Relaxed surfaces of Sr4Sm4Ga3AlO16 (P1)

Miller indices refer to the conventional cell with roughly a = 5.7 Å, b = 6.9 Å, c = 9.7 Å, alpha = 90.0°, beta = 90.1°, gamma = 90.6°. A slab's termination, or an adsorbate's site, needn't be the most stable one. Unless it was free, the lattice is the bulk crystal's, which may come from another functional.

A (10-3) slab (4 Al, 12 Ga, 64 O, 16 Sm and 16 Sr atoms), relaxed in r2SCAN+rVV10 with the first 46 atoms held:
112
Lattice="6.9339 0 0 -0.2033 19.73 0 0 0 26.4749" pbc="T T F"
O 3.168 6.768 11.341
Sm 1.099 18.265 11.367
Sm 4.632 8.514 11.468
O 2.756 16.589 11.576
Sr 2.39 11.472 11.697
Sr 3.46 1.769 11.828
O 1.209 2.715 11.807
Ga 2.698 5.015 11.807
Ga 6.097 11.448 11.805
O 4.601 13.64 11.835
Sr -0.14 14.753 11.824
Ga 3.098 14.771 11.764
Al 6.657 1.72 11.892
Sr 5.911 4.97 11.899
O 6.237 19.691 12.076
Sm 1.15 7.916 12.172
O 6.633 9.697 12.249
Sm 4.582 17.973 12.242
O 1.182 5.496 12.783
O 2.568 19.236 12.839
O 3.805 4.191 13.05
O 2.976 9.194 12.996
O 1.958 14.154 13.096
O 5.559 7.274 13.393
O 0.191 17.265 13.379
O 6.134 2.26 13.518
O 6.373 12.196 13.474
O 4.546 15.903 13.614
Sm 1.237 3.514 14.191
O 3.103 11.747 14.165
Sm 4.567 13.493 14.293
O 2.894 1.838 14.4
Sr 2.325 16.451 14.522
Ga 3.237 0.02 14.588
Sr 6.932 0.002 14.648
O 1.144 7.694 14.631
Ga 2.633 9.994 14.631
Ga 6.032 16.427 14.63
Sr 3.396 6.748 14.652
Al 6.592 6.699 14.717
Sr 5.846 9.949 14.723
O 4.537 18.619 14.659
O 6.376 4.94 14.901
Sm 1.086 12.895 14.996
Sm 4.72 3.222 15.067
O 6.568 14.676 15.074
O 6.579 2.189 7.981
O 0.725 7.335 8.049
O 4.89 5.67 8.121
O 5.332 17.387 8.07
O 6.298 11.86 8.198
O 3.271 1.743 8.462
O 2.952 11.739 8.604
Sm 4.938 3.463 8.712
Sm 1.059 13.114 8.702
Sr 2.905 6.684 8.837
Sr -0.093 9.431 8.786
Sr 5.787 19.714 8.797
Ga 6.424 6.324 8.891
O 4.477 8.72 9.016
Ga 2.707 0.192 9.127
O 6.451 14.792 9.102
Al 6.508 16.615 9.064
Sr 3.341 16.651 9.088
O 1.12 17.52 9.063
Ga 3.368 10.093 9.191
Sm 1.208 2.872 9.404
Sm 4.808 12.976 9.448
O 6.879 4.672 9.63
O 2.776 14.268 9.912
O 1.189 0.534 10.025
O 3.641 18.962 10.116
O 3.067 4.212 10.158
O 2.023 9.461 10.273
O 6.384 7.277 10.61
O 5.583 2.349 10.672
O 0.27 12.47 10.737
O 4.602 10.965 10.773
O 6.029 16.93 10.777
O 2.781 4.517 15.681
O 3.711 8.987 15.739
O 1.1 10.446 15.708
O 1.84 19.076 15.788
O 2.867 14.127 15.856
O 0.231 2.534 16.208
O 5.551 11.896 16.225
O 4.561 1.134 16.328
O 6.35 17.177 16.326
O 6.22 7.202 16.449
O 3.209 16.804 16.789
Sm 1.388 8.446 17.02
Sm 4.527 18.589 17.069
Al -0.038 11.248 17.157
Ga 5.956 1.733 17.337
Sr 0.106 4.79 17.333
O 0.972 12.598 17.436
Sr 2.302 1.561 17.528
O 4.901 3.667 17.499
Ga 3.251 4.723 17.502
O 3.083 6.636 17.461
Ga 2.879 15.134 17.547
Sr 6.333 14.653 17.607
Sr 3.354 12.037 17.692
Sm 1.281 17.931 17.729
Sm 4.59 8.373 17.768
O 6.744 0.171 17.879
O 6.512 9.707 17.857
O 2.862 9.584 18.257
O 1.329 15.734 18.341
O 1.987 3.871 18.433
O 4.134 14.156 18.399
O 2.909 19.216 18.454

A (103) slab (4 Al, 12 Ga, 64 O, 16 Sm and 16 Sr atoms), relaxed in r2SCAN+rVV10 with the first 46 atoms held:
112
Lattice="6.9339 0 0 0.1856 19.75 0 0 0 26.5089" pbc="T T F"
Sm 1.336 17.806 11.377
Sm 4.776 7.772 11.506
O 6.19 9.594 11.476
O 6.624 19.471 11.56
Ga 6.161 1.537 11.774
O 4.676 2.678 11.846
Ga 3.228 4.846 11.826
Sr 6.923 4.805 11.779
Al 6.713 11.267 11.847
O 1.303 13.544 11.808
Sr 6.032 14.573 11.811
Sr 2.455 1.617 11.851
Sr 3.516 11.297 11.922
Ga 2.819 14.629 11.896
O 3.162 16.442 12.05
Sm 1.293 8.373 12.206
O 2.763 6.612 12.283
Sm 4.817 18.103 12.251
O 1.265 10.83 12.745
O 6.819 16.825 12.865
O 5.68 12.108 13.02
O 0.321 2.18 13.136
O 6.432 7.032 13.065
O 3.861 9.004 13.373
O 2.208 18.789 13.433
O 2.885 4.074 13.482
O 4.666 0.385 13.64
O 3.289 14.128 13.64
Sm 1.271 12.825 14.198
Sm 4.712 2.791 14.327
O 6.125 4.614 14.297
O 6.559 14.49 14.381
O 1.238 8.563 14.63
Sr 5.967 9.592 14.632
Ga 6.282 16.306 14.596
Ga 3.348 19.616 14.647
Sr 7.044 19.574 14.6
Sr 3.452 6.316 14.744
Al 6.648 6.287 14.668
Ga 2.754 9.648 14.718
Sr 2.576 16.386 14.672
O 4.797 17.447 14.668
O 3.097 11.461 14.872
Sm 1.228 3.392 15.027
O 2.698 1.631 15.104
Sm 4.753 13.122 15.073
O 2.961 14.079 8.015
O 4.029 18.468 8.02
O 1.758 9.006 8.083
O 2.997 4.456 8.211
O 4.571 10.615 8.15
O 6.322 4.559 8.582
O 6.294 14.847 8.629
Sm 1.287 3.21 8.698
Sr 2.537 6.905 8.832
Sm 4.585 12.814 8.753
Sr 6.528 9.62 8.927
Ga 3.015 10 8.92
Sr 3.761 16.159 8.934
O 1.109 18.183 8.933
O 2.748 1.472 9.007
Ga 2.762 19.306 8.956
O 4.903 7.593 9.06
Sr 5.923 19.381 9.104
Ga 5.986 6.202 9.216
Al 7.047 16.346 9.18
Sm 4.486 3.348 9.443
Sm 1.331 13.479 9.411
O 2.644 11.669 9.656
O 6.501 2.03 9.917
O 1.471 15.758 10.095
O 6.463 12.017 10.214
O 5.85 17.123 10.204
O 0.387 6.83 10.316
O 3.005 9.008 10.631
O 2.105 3.84 10.742
O 3.987 13.934 10.681
O 4.735 5.315 10.788
O 3.251 19.119 10.777
O 1.198 5.883 15.624
O 5.623 7.292 15.712
O 6.688 11.804 15.687
O 0.503 16.998 15.829
O 6.425 2.097 15.9
O 3.788 4.32 16.214
O 2.255 13.815 16.283
O 2.971 18.854 16.334
O 4.928 15.187 16.364
O 3.061 9.16 16.569
O 6.061 19.305 16.861
Sm 1.016 7.843 17.006
Sm 4.803 17.468 17.089
Ga 2.448 4.981 17.281
Ga 3.503 14.618 17.348
O 6.27 9.668 17.423
Sr 2.398 11.55 17.353
Al 6.324 1.15 17.5
O 1.34 3.618 17.455
Ga 6.178 11.582 17.5
O 4.553 12.649 17.49
Sr 2.927 1.543 17.614
Sr 0.219 14.739 17.595
Sr 5.912 4.255 17.709
Sm 4.775 7.953 17.745
Sm 1.101 18.12 17.766
O 2.857 6.625 17.854
O 2.773 16.198 17.915
O 0.884 0.592 18.256
O 5.147 2.111 18.341
O 6.476 6.714 18.267
O 0.498 12.409 18.468
O 6.402 16.848 18.499

A (10-1) slab (3 Al, 9 Ga, 48 O, 12 Sm and 12 Sr atoms), relaxed in r2SCAN+rVV10 with the first 30 atoms held:
84
Lattice="6.9339 0 0 -0.0736 11.2871 0 0 0 29.7153" pbc="T T F"
O 1.144 6.668 12.111
O 4.675 1.928 12.667
Ga 3.172 2.943 13.171
Sr 6.867 2.897 13.214
Sr 5.846 8.574 13.32
Ga 2.633 8.659 13.263
O 6.069 5.418 13.366
O 6.373 11.145 13.363
O 3.103 10.41 13.737
O 2.829 4.611 13.918
O 3.74 7.324 13.927
O 2.032 1.742 14.016
O 1.117 8.587 14.349
Sm 1.172 6.166 14.576
Sm 4.641 0.571 14.721
Sm 1.086 10.988 15.031
Sm 4.656 5.476 15.188
O 4.62 2.997 15.339
O 0.265 4.294 15.817
O 5.494 9.821 15.766
O 6.311 7.046 15.904
O 6.642 1.204 15.989
O 2.642 6.27 16.336
O 2.985 0.395 16.384
Sr 2.399 3.017 16.4
Ga 6.105 2.942 16.481
Sr 3.331 8.736 16.594
Al 6.528 8.661 16.625
O 1.079 9.565 17.048
O 4.61 4.826 17.604
O 4.505 10.335 7.904
O 1.103 4.951 8.238
Sr 6.705 11.152 8.16
Ga 2.663 5.658 8.544
O 6.299 2.165 8.574
Sr 5.92 5.886 8.555
O 6.462 8.223 8.565
Ga 3.384 0.076 8.715
O 2.91 1.793 8.823
O 3.965 4.609 9.127
O 2.999 7.313 9.067
O 1.867 10.387 9.321
Sm 1.153 3.018 9.589
Sm 4.633 8.884 9.748
Sm 4.748 2.635 10.109
Sm 1.099 8.375 10.124
O 4.528 0.18 10.44
O 6.468 4.289 10.833
O 5.558 6.946 10.93
O 0.255 1.459 11.13
O 6.449 9.684 11.085
O 2.659 3.326 11.415
O 3.006 8.82 11.495
Ga 6.029 0.124 11.585
Sr 2.383 0.24 11.667
Al 6.592 5.79 11.734
Sr 3.429 5.867 11.722
Sr 5.724 0.06 18.017
Sr 6.855 5.746 18.039
Ga 3.114 5.815 18.045
Ga 2.457 0.186 18.157
O 6.448 2.75 18.252
O 5.941 8.374 18.283
O 2.941 1.903 18.663
O 3.53 10.156 18.678
O 1.975 4.622 18.822
O 2.909 7.351 19.009
O 0.906 0.108 19.264
Sm 4.571 3.154 19.644
Sm 1.183 8.969 19.648
Sm 1.145 2.718 20.006
Sm 4.539 8.625 20.21
O 5.385 1.15 20.422
O 0.377 6.963 20.53
O 6.414 4.261 20.729
Al 6.814 0.214 20.874
O 6.315 9.836 20.948
O 2.982 3.394 21.177
Sr 2.376 5.731 21.173
Ga 6.034 5.924 21.195
O 2.719 9.439 21.211
O 4.497 6.664 21.532
Sr 3.245 0.444 21.654
O 1.018 1.164 21.732

A (101) slab (3 Al, 9 Ga, 48 O, 12 Sm and 12 Sr atoms), relaxed in r2SCAN+rVV10 with the first 30 atoms held:
84
Lattice="6.9339 0 0 0.056 11.2987 0 0 0 29.7277" pbc="T T F"
O 1.173 10.164 12.134
O 4.611 3.675 12.662
Ga 6.097 2.65 13.169
Sr 2.39 2.758 13.195
Al 6.584 8.211 13.304
O 3.103 0.286 13.429
O 2.821 5.701 13.381
Sr 3.387 8.274 13.355
O 6.06 6.576 13.818
O 6.373 0.97 13.89
O 5.55 9.525 13.901
O 0.256 3.888 14.028
O 1.135 8.28 14.301
Sm 1.142 10.735 14.563
Sm 4.647 5.012 14.755
Sm 1.164 5.882 15.061
Sm 4.567 0.13 15.173
O 4.601 2.585 15.361
O 3.731 7.012 15.757
O 2.967 9.89 15.828
O 1.958 1.315 15.854
O 2.633 4.395 16.007
O 6.624 10.628 16.343
Ga 3.098 2.637 16.493
Sr 6.794 2.578 16.473
O 6.302 5.15 16.475
Ga 2.625 8.242 16.6
Sr 5.837 8.151 16.554
O 1.108 7.258 17.066
O 4.546 0.769 17.594
O 4.78 6.578 7.908
Sr 2.57 5.784 8.223
O 1.2 0.515 8.489
Sr 3.412 10.953 8.546
O 3.01 3.452 8.556
O 2.839 8.619 8.595
Ga 5.965 5.531 8.704
Al 6.634 11.225 8.65
O 6.425 3.812 8.777
O 5.318 0.988 8.998
O 6.29 9.642 9.149
O 0.433 6.538 9.353
Sm 1.235 2.602 9.583
Sm 4.689 7.986 9.792
Sm 4.589 2.959 10.053
Sm 1.26 8.528 10.163
O 4.784 5.41 10.433
O 2.908 1.417 10.82
O 3.774 9.922 10.914
O 2.065 4.194 11.113
O 2.856 7.213 11.12
O 6.647 2.251 11.413
Ga 3.285 5.463 11.602
O 6.328 8.03 11.588
Sr 6.898 5.41 11.71
Sr 5.844 11.01 11.74
Ga 2.675 11.15 11.711
Ga 6.089 11.064 18.041
Sr 2.334 11.171 18.016
Sr 3.372 5.501 18.094
Al 6.638 5.371 18.202
O 2.689 2.831 18.258
O 3.148 8.633 18.348
O 6.153 3.74 18.715
O 5.551 6.659 18.675
O 0.206 0.978 18.837
O 6.261 9.499 18.959
O 1.183 5.462 19.259
Sm 4.58 2.382 19.649
Sm 1.021 7.911 19.643
Sm 1.059 2.886 20.013
Sm 4.623 8.283 20.178
O 3.762 4.356 20.449
O 1.796 9.889 20.637
O 2.695 1.305 20.7
O 2.857 7.059 20.914
Ga 2.331 5.361 21.027
O 6.163 2.195 21.188
O 6.419 7.463 21.203
Ga 3.098 10.944 21.199
Sr 6.788 11.175 21.227
Sr 5.881 5.169 21.543
O 4.666 10.244 21.48
O 1.132 4.349 21.842

A (01-1) slab (2 Al, 6 Ga, 32 O, 8 Sm and 8 Sr atoms), relaxed in r2SCAN+rVV10 with the first 20 atoms held:
56
Lattice="5.7246 0 0 0.0899 11.9462 0 0 0 26.7457" pbc="T T F"
Ga 2.942 2.316 11.25
Sm 2.83 5.457 11.69
Sm 0.162 11.476 11.68
Sr 5.739 7.93 11.889
Ga 2.864 9.669 12.23
O 2.963 7.81 12.251
Sr 0.121 3.213 12.784
O 2.827 2.888 13.013
O 4.335 10.38 13.096
O 4.383 5.248 13.366
O 1.554 10.385 13.38
O 1.457 5.328 13.612
O 5.657 0.856 13.76
Sr 2.912 0.537 13.927
O 0.098 7.856 14.412
Ga 5.689 6.003 14.492
Sr 2.795 7.712 14.798
Sm 5.675 10.216 15.018
Sm 2.969 4.175 15.054
Al 0.074 1.426 15.435
O 1.863 9.329 8.034
O 5.607 4.374 8.321
Sr 3.069 4.295 8.437
O 2.35 2.131 8.605
O 0.22 11.826 8.948
Ga 0.543 10.051 8.994
Sr 3.085 11.869 9.095
Sm 0.245 2.258 9.391
Sm 3.012 8.154 9.551
Al 0.147 5.358 9.754
O 1.443 6.618 9.991
O 4.444 6.375 10.136
O 4.886 9.489 10.095
O 3.997 3.69 10.585
O 1.087 4.149 10.716
O 1.938 9.996 10.65
O 4.165 0.923 10.983
O 1.369 1.325 11.173
O 4.322 2.421 15.601
O 1.305 2.72 15.673
O 4.005 11.599 16.009
O 1.017 0.071 16.132
O 4.704 5.695 16.055
O 4.168 8.971 16.521
O 1.882 6.195 16.599
O 1.388 9.318 16.712
Ga 2.923 10.356 16.955
Sm 5.743 7.523 17.18
Sm 3.083 1.506 17.339
Sr 0.104 3.796 17.552
O 2.942 3.877 17.711
Ga 3.259 5.654 17.712
O 5.154 1.648 18.182
Sr 0.226 11.434 18.305
O 2.761 11.389 18.465
O 4.536 6.407 18.692

A (011) slab (4 Al, 12 Ga, 64 O, 16 Sm and 16 Sr atoms), relaxed in r2SCAN+rVV10 with the first 40 atoms held:
112
Lattice="11.4493 0 0 -0.0671 11.9566 0 0 0 26.7472" pbc="T T F"
Ga 2.695 8.943 11.26
Ga 8.42 8.943 11.26
Sm 2.879 5.791 11.73
Sm 8.603 5.791 11.73
Sm 5.506 11.757 11.654
Sm 11.231 11.757 11.654
Sr 0.031 3.331 11.897
Sr 5.756 3.331 11.897
Ga 2.852 1.588 12.243
Ga 8.577 1.588 12.243
O 2.737 3.441 12.279
O 8.461 3.441 12.279
Sr 5.571 8.052 12.792
Sr 11.295 8.052 12.792
O 2.795 8.356 13.023
O 8.519 8.356 13.023
O 1.346 0.941 13.105
O 7.071 0.941 13.105
O 4.142 0.835 13.375
O 9.866 0.835 13.375
O 1.262 5.891 13.372
O 6.987 5.891 13.372
O 4.272 5.954 13.667
O 9.996 5.954 13.667
O 5.654 10.413 13.687
O 11.379 10.413 13.687
Sr 2.627 10.731 13.949
Sr 8.351 10.731 13.949
O 5.567 3.482 14.444
O 11.292 3.482 14.444
Al -0.016 5.252 14.453
Al 5.708 5.252 14.453
Sr 2.822 3.536 14.799
Sr 8.547 3.536 14.799
Sm 5.707 1.084 15.017
Sm 11.431 1.084 15.017
Sm 2.662 7.056 15.063
Sm 8.386 7.056 15.063
Ga 5.521 9.883 15.463
Ga 11.245 9.883 15.463
O 4.051 2.04 8.112
O 9.775 2.04 8.112
O 0.053 7.02 8.27
O 5.777 7.02 8.27
Sr 2.591 7.019 8.462
Sr 8.315 7.019 8.462
O 3.264 9.189 8.605
O 8.989 9.189 8.605
O 5.358 11.501 9.04
O 11.082 11.501 9.04
Al 5.183 1.259 9.135
Al 10.908 1.259 9.135
Sr 2.637 11.37 9.12
Sr 8.361 11.37 9.12
Sm 5.374 9.092 9.396
Sm 11.099 9.092 9.396
Sm 2.766 3.135 9.538
Sm 8.491 3.135 9.538
Ga 5.608 5.991 9.783
Ga 11.333 5.991 9.783
O 1.403 4.927 10.039
O 7.128 4.927 10.039
O 0.877 1.802 10.058
O 6.601 1.802 10.058
O 4.35 4.604 10.194
O 10.075 4.604 10.194
O 1.59 7.571 10.632
O 7.314 7.571 10.632
O 3.881 1.325 10.659
O 9.606 1.325 10.659
O 4.469 7.225 10.703
O 10.193 7.225 10.703
O 1.428 10.335 10.97
O 7.152 10.335 10.97
O 4.207 9.992 11.173
O 9.932 9.992 11.173
O 1.313 8.813 15.568
O 7.038 8.813 15.568
O 4.23 8.536 15.765
O 9.954 8.536 15.765
O 0.787 5.621 16.003
O 6.512 5.621 16.003
O 1.561 11.626 16.013
O 7.286 11.626 16.013
O 4.435 11.268 16.107
O 10.16 11.268 16.107
O 4.174 2.008 16.595
O 9.899 2.008 16.595
O 1.399 2.279 16.61
O 7.123 2.279 16.61
O 3.621 5.082 16.617
O 9.346 5.082 16.617
Ga 2.709 0.922 16.954
Ga 8.433 0.922 16.954
Sm 5.542 3.786 17.136
Sm 11.266 3.786 17.136
Sm 2.494 9.766 17.327
Sm 8.219 9.766 17.327
Sr 5.471 7.475 17.583
Sr 11.195 7.475 17.583
Ga 2.278 5.643 17.743
Ga 8.002 5.643 17.743
O 2.594 7.413 17.772
O 8.319 7.413 17.772
O 0.384 9.663 18.121
O 6.109 9.663 18.121
Sr 5.42 11.819 18.269
Sr 11.144 11.819 18.269
O 2.876 11.852 18.454
O 8.6 11.852 18.454
O 0.948 4.935 18.681
O 6.673 4.935 18.681

A (001) slab (2 Al, 6 Ga, 32 O, 8 Sm and 8 Sr atoms), relaxed in r2SCAN+rVV10 with the first 36 atoms held:
56
Lattice="5.7246 0 0 -0.0785 6.9335 0 0 0 36.2185" pbc="T T F"
Al 0.051 6.649 12.377
Sr 0.098 3.453 12.457
O 2.804 3.828 12.589
O 0.936 1.211 12.942
O 3.837 1.216 13.465
O 5.634 5.614 13.812
Sr 2.889 5.935 13.975
Ga 2.919 2.723 14.077
O 1.413 3.048 15.104
Sm 5.64 1.206 15.19
O 4.209 3.207 15.347
O 1.441 6.706 16.002
Sm 0.049 4.689 16.098
O 4.222 6.477 16.171
Ga 2.751 6.184 17.252
Sr 2.761 2.478 17.358
O 0.064 2.08 17.465
O 1.811 4.688 17.877
O 4.689 4.711 18.308
O 2.929 0.345 18.754
Ga 5.655 3.218 18.928
Sr 5.626 6.914 18.867
O 1.422 2.893 19.988
Sm 2.935 4.736 20.092
O 4.349 2.738 20.196
Sm 2.796 1.251 20.997
O 1.318 6.131 20.964
O 4.328 6.408 21.083
Al 0.039 6.64 22.111
Sr 0.087 3.444 22.191
O 2.793 3.819 22.324
O 0.924 1.202 22.677
O 3.826 1.207 23.2
O 5.623 5.605 23.547
Sr 2.878 5.926 23.709
Ga 2.908 2.714 23.811
O 5.06 1.383 8.284
O 4.639 4.48 8.844
Sr 0.127 6.422 8.963
Ga 5.411 2.828 9.227
O 1.377 2.914 10.16
Sm 3.031 4.534 10.438
O 4.351 2.695 10.794
O 1.37 6.171 11.185
Sm 2.788 1.253 11.351
O 4.317 6.404 11.358
Sm 5.598 1.194 24.826
O 1.372 3.045 24.791
O 4.24 3.168 25.139
O 1.426 6.764 25.396
Sm 0.126 4.871 25.717
O 4.163 6.43 25.981
Ga 2.5 6.582 26.945
Sr 3.028 3.059 27.342
O 1.7 4.938 27.332
O 2.366 1.067 27.96

A (01-1) slab (3 Al, 9 Ga, 48 O, 12 Sm and 12 Sr atoms), relaxed in r2SCAN+rVV10 with the first 36 atoms held:
84
Lattice="5.7246 0 0 0.0899 11.9462 0 0 0 32.3956" pbc="T T F"
Sr 0.121 3.213 12.784
O 2.827 2.888 13.013
O 4.335 10.38 13.096
O 4.383 5.248 13.366
O 1.554 10.385 13.38
O 1.457 5.328 13.612
O 5.657 0.856 13.76
Sr 2.912 0.537 13.927
O 0.098 7.856 14.412
Ga 5.689 6.003 14.492
Sr 2.795 7.712 14.798
Sm 5.675 10.216 15.018
Sm 2.969 4.175 15.054
Al 0.074 1.426 15.435
O 1.352 2.656 15.686
O 4.362 2.398 15.841
O 3.871 11.615 16.027
O 4.723 5.643 16.067
O 0.88 0.098 16.326
O 1.845 6.008 16.298
O 4.243 8.928 16.558
O 1.448 9.218 16.57
Ga 2.954 10.244 16.9
Sm 2.751 1.438 17.339
Sm 0.083 7.457 17.33
Sr 5.66 3.911 17.538
O 2.885 3.792 17.901
Ga 2.785 5.65 17.88
Sr 0.133 11.14 18.434
O 4.256 6.361 18.746
O 2.838 10.815 18.663
O 4.305 1.229 19.016
O 1.475 6.366 19.03
O 1.378 1.309 19.262
O 5.669 8.783 19.41
Sr 2.923 8.465 19.577
O 1.946 9.469 8.108
O 5.653 4.367 8.275
Sr 3.169 4.265 8.478
O 2.465 2.052 8.659
O 0.105 11.874 9.047
Ga 0.59 10.104 9.095
Sr 3.236 11.719 9.065
Sm 0.351 2.275 9.286
Sm 3.001 8.142 9.622
Al 0.187 5.358 9.711
O 1.403 6.632 10.003
O 4.879 9.447 10.041
O 4.389 6.235 10.079
O 4.07 3.491 10.619
O 1.134 4.145 10.651
O 1.878 10.061 10.686
O 1.161 1.503 11.238
O 3.788 0.586 11.271
Ga 2.907 2.2 11.262
Sm 2.866 5.304 11.702
Sm 0.121 11.587 11.746
Sr 5.699 7.872 11.857
O 3.017 7.895 12.093
Ga 2.843 9.742 12.269
Ga 5.592 1.926 20.096
O 0.069 3.764 20.238
Sr 2.694 3.763 20.465
Sm 2.855 0.073 20.65
Sm 5.632 6.355 20.681
Al 5.788 9.45 21.058
O 1.049 10.912 21.117
O 4.158 10.197 21.169
O 4.62 1.592 21.681
O 3.96 7.587 21.716
O 1.094 8.174 21.761
O 4.087 4.967 22.186
O 1.857 2.228 22.287
O 1.283 5.434 22.41
Sm 5.702 3.522 22.746
Ga 2.904 6.335 22.666
Sm 3.193 9.44 23.075
Ga 3.273 1.595 23.273
O 2.882 11.777 23.305
Sr 0.265 11.865 23.265
O 5.265 9.658 23.797
Sr 0.244 7.466 23.943
O 2.735 7.39 24.165
O 4.609 2.247 24.266

A (10-3) slab (6 Al, 18 Ga, 96 O, 24 Sm and 24 Sr atoms), relaxed in r2SCAN+rVV10 with the first 62 atoms held:
168
Lattice="6.9339 0 0 -0.2033 19.73 0 0 0 32.1235" pbc="T T F"
O 3.805 4.191 13.05
O 2.976 9.194 12.996
O 1.958 14.154 13.096
O 5.559 7.274 13.393
O 0.191 17.265 13.379
O 6.134 2.26 13.518
O 6.373 12.196 13.474
O 4.546 15.903 13.614
Sm 1.237 3.514 14.191
O 3.103 11.747 14.165
Sm 4.567 13.493 14.293
O 2.894 1.838 14.4
Sr 2.325 16.451 14.522
Ga 3.237 0.02 14.588
Sr 6.932 0.002 14.648
O 1.144 7.694 14.631
Ga 2.633 9.994 14.631
Ga 6.032 16.427 14.63
Sr 3.396 6.748 14.652
Al 6.592 6.699 14.717
Sr 5.846 9.949 14.723
O 4.537 18.619 14.659
O 6.376 4.94 14.901
Sm 1.086 12.895 14.996
Sm 4.72 3.222 15.067
O 6.568 14.676 15.074
O 1.117 10.475 15.608
O 2.707 4.485 15.663
O 2.911 14.173 15.821
O 3.74 9.17 15.874
O 1.893 19.133 15.921
O 0.33 2.514 16.203
O 5.494 12.253 16.217
O 6.069 7.239 16.343
O 6.308 17.175 16.298
O 4.685 1.152 16.438
Sm 1.172 8.493 17.016
O 3.038 16.726 16.989
Sm 4.502 18.472 17.117
O 2.829 6.817 17.225
Sr 2.464 1.7 17.346
Ga 3.172 4.999 17.413
Ga 6.17 1.676 17.454
O 4.675 3.868 17.484
Sr 6.867 4.981 17.472
Sr 3.331 11.727 17.477
Al 6.528 11.678 17.541
O 1.079 12.673 17.455
Sr 5.781 14.928 17.547
Ga 2.569 14.973 17.456
O 6.311 9.919 17.725
Sm 1.021 17.874 17.821
Sm 4.656 8.201 17.891
O 6.504 19.655 17.898
O 1.052 15.454 18.432
O 2.642 9.464 18.487
O 2.847 19.152 18.645
O 2.032 4.382 18.745
O 3.675 14.149 18.699
O 0.265 7.493 19.027
O 5.429 17.232 19.041
O 6.447 2.425 19.122
O 6.593 2.16 7.986
O 0.739 7.314 8.039
O 4.907 5.641 8.129
O 5.339 17.36 8.068
O 6.291 11.834 8.231
O 3.275 1.715 8.519
O 2.949 11.736 8.632
Sm 4.954 3.432 8.717
Sr 2.939 6.724 8.812
Sr 6.816 9.424 8.762
Sm 1.052 13.086 8.751
Sr 5.79 19.672 8.751
Ga 6.454 6.288 8.877
O 4.451 8.736 9.082
O 6.436 14.778 9.136
Sr 3.337 16.644 9.09
Al 6.5 16.584 9.076
O 1.11 17.48 9.109
Ga 2.72 0.178 9.219
Ga 3.345 10.117 9.32
Sm 1.205 2.815 9.443
Sm 4.798 12.955 9.476
O -0.026 4.64 9.627
O 2.787 14.295 9.872
O 1.15 0.471 10.04
O 3.682 18.929 10.141
O 3.089 4.162 10.154
O 1.932 9.489 10.303
O 6.395 7.225 10.599
O 5.651 2.341 10.691
O 4.551 10.972 10.834
O 0.248 12.5 10.782
O 6.01 16.934 10.792
O 3.148 6.787 11.346
Sm 1.043 18.227 11.402
Sm 4.682 8.456 11.516
O 2.746 16.56 11.622
Ga 2.708 5.004 11.746
Ga 3.071 14.751 11.705
Ga 6.096 11.433 11.831
O 4.565 13.638 11.844
Al 6.684 1.675 11.933
Sr 3.555 1.855 11.941
O 1.255 2.61 11.875
Sr 5.932 4.959 11.874
Sr 2.334 11.514 11.866
Sr 6.751 14.819 11.899
Sm 1.146 7.906 12.113
O 6.216 19.671 12.162
O 6.61 9.719 12.268
Sm 4.581 17.969 12.259
O 1.218 5.477 12.754
O 2.589 19.227 12.848
O 5.989 12.238 19.121
O 4.67 6.124 19.29
Sm 1.082 13.44 19.808
O 3.143 1.913 19.855
O 2.701 11.802 19.913
Sm 4.633 3.74 19.993
Sr 5.778 0.139 20.173
Sr 2.449 6.757 20.174
O 4.624 8.897 20.245
Sr -0.089 9.915 20.235
Ga 3.133 10.029 20.209
Sr 3.252 16.545 20.228
Ga 2.64 0.191 20.265
O 1.027 17.629 20.279
Ga 6.116 6.675 20.353
Al 6.462 16.66 20.4
O 6.205 14.915 20.48
Sm 1.222 3.211 20.583
Sm 4.534 13.151 20.625
O 6.601 4.878 20.755
O 1.065 0.624 21.267
O 2.617 14.399 21.317
O 3.52 18.866 21.342
O 1.954 9.309 21.419
O 2.951 4.425 21.494
O 5.505 2.084 21.834
O 0.062 12.479 21.779
O 4.342 11.11 21.899
O 6.427 7.472 21.991
O 6.126 17.097 22.132
O 3.294 7.058 22.458
Sm 1.237 18.399 22.633
Al 6.914 1.434 22.656
Sm 4.575 8.873 22.699
Ga 5.74 11.746 22.923
Sr -0.037 14.731 22.94
O 1.005 2.782 22.981
O 4.771 13.564 23.114
Ga 3.111 14.642 23.137
O 2.992 16.529 23.082
Ga 2.966 5.378 23.2
Sr 2.083 11.51 23.172
Sr 3.389 2.23 23.335
Sr 6.419 4.794 23.296
Sm 1.354 8.157 23.373
Sm 4.448 18.326 23.351
O 6.549 10.193 23.482
O 6.36 19.652 23.451
O 2.719 19.529 23.873
O 4.193 4.367 24.046
O 1.396 5.963 23.97
O 2.96 9.469 24.1
O 1.836 13.798 24.059
